Au2Hg2Sc2TeS5 (P1)

This crystal was derived from CuHgInTe3 (Cm; itself a constructed crystal) by replacing 83.3% of the Te by S in an ordered pattern, then replacing In by Sc, then replacing Cu by Au.

The DFT code relaxed the cell in HSE06, with the DFT code's soft PAW datasets, plane waves to 420 eV, Gaussian smearing of 0.02 eV, and energies, forces and stresses corrected to twice the k-points along each axis by r2SCAN's change. A copy was also relaxed with r2SCAN.

Computing times, on virtual CPUs of a shared AMD EPYC server
Method | k-points | One run
HSE06 | 3×3×3 | 1.7 min on 2 CPUs
r2SCAN | 4×4×4 | 2.9 min on 1 CPU
r2SCAN+SOC | 4×4×4 | 1.7 min on 4 CPUs
HISS | 3×3×3 | 1.9 min on 2 CPUs
One run is the wall time to compute the 12-atom cell from scratch, at fixed geometry with those k-points, plus any analysis of its bands, orbitals and charges, which differs between methods. Semilocal runs correct the energies, forces and stresses of HSE06 and HISS for a coarse k-mesh, and a single run's time leaves them out.

An atom moved by 1.4 Å as the cell relaxed, so its bonds may not be those that it was built with. Spin-orbit coupling is left out of the properties listed below, though the crystal holds Hg and Te. The formation energy's elemental references include the S8 molecule. The HSE06 k-mesh is coarse, which can put its gap about 0.05 eV off.

data_Au2Hg2Sc2TeS5
_symmetry_space_group_name_H-M 'P1'
_symmetry_Int_Tables_number 1
_cell_length_a 7.163
_cell_length_b 7.265
_cell_length_c 7.534
_cell_angle_alpha 103
_cell_angle_beta 99.15
_cell_angle_gamma 118.47
loop_
_atom_site_label
_atom_site_fract_x
_atom_site_fract_y
_atom_site_fract_z
Au1 0.8937 0.8986 0.121
Au2 0.5756 0.6129 0.3736
Sc1 0.3325 0.6565 0.0044
Sc2 0.8287 0.1515 0.4967
S1 0.6716 0.0501 0.1403
S2 0.1889 0.5116 0.6523
S3 0.3477 0.3515 0.0715
Te1 0.8777 0.8859 0.6971
S4 0.0587 0.69 0.158
S5 0.5427 0.1886 0.6038
Hg1 0.1825 0.8259 0.5505
Hg2 0.6704 0.356 0.9558

At 0 K, HSE06 finds no imaginary vibration at the zone centre, though PBEsol in a DFT program finds a vibration that is very soft or unstable.

Method | Band gap (eV) | Formation energy (eV/atom) | Volume per atom (Å³) | Harmonic-mean electron mass (m_e)
HSE06 | 2.29 | −0.822 | 26.60 | n/a
r2SCAN | 1.73 | −0.833 | 25.96 | 0.823

In HSE06 the gap is indirect.